Relaxed crystal structures

BaPt4In4 (P42/nmc), relaxed in r2SCAN:
{"group": "P4_2/nmc", "origin": 2, "cell": {"a": 6.822, "c": 8.829}, "sites": [["Ba", "2a", 0.75, 0.25, 0.75], ["Pt", "8g", 0.25, 0.0534, 0.5717], ["In", "8g", 0.25, -0.0005, 0.8773]]}

Pd4Pt4Ag (I4/mmm), relaxed in r2SCAN:
{"group": "I4/mmm", "cell": {"a": 8.415, "c": 3.885}, "sites": [["Pd", "8h", 0.3326, 0.3326, 0], ["Pt", "8i", 0.3348, 0, 0], ["Ag", "2a", 0, 0, 0]]}

CrRh4Pt4 (I4/mmm), relaxed in r2SCAN:
{"group": "I4/mmm", "cell": {"a": 8.177, "c": 3.856}, "sites": [["Cr", "2a", 0, 0, 0], ["Rh", "8h", 0.3378, 0.3378, 0], ["Pt", "8i", 0.3255, 0, 0]]}

SrLa4Pt4 (Pnma), relaxed in r2SCAN:
{"group": "Pnma", "cell": {"a": 7.979, "b": 14.983, "c": 7.987}, "sites": [["Sr", "4c", 0.3261, 0.25, 0.006], ["La", "8d", 0.0112, 0.0993, 0.1749], ["La", "8d", 0.3429, 0.8812, 0.1659], ["Pt", "4c", 0.9523, 0.25, 0.8855], ["Pt", "4c", 0.2005, 0.25, 0.3646], ["Pt", "8d", 0.191, 0.9648, 0.4569]]}

NaPt4Ge4 (I422), relaxed in r2SCAN:
{"group": "I422", "cell": {"a": 8.526, "c": 4.807}, "sites": [["Na", "2a", 0, 0, 0], ["Pt", "8j", 0.1748, 0.6748, 0.25], ["Ge", "8j", 0.3817, 0.8817, 0.25]]}

YPt4In4 (P42/nmc), relaxed in r2SCAN:
{"group": "P4_2/nmc", "origin": 2, "cell": {"a": 7.084, "c": 7.884}, "sites": [["Y", "2a", 0.75, 0.25, 0.75], ["Pt", "8g", 0.25, 0.0259, 0.5247], ["In", "8g", 0.25, -0.0021, 0.8722]]}
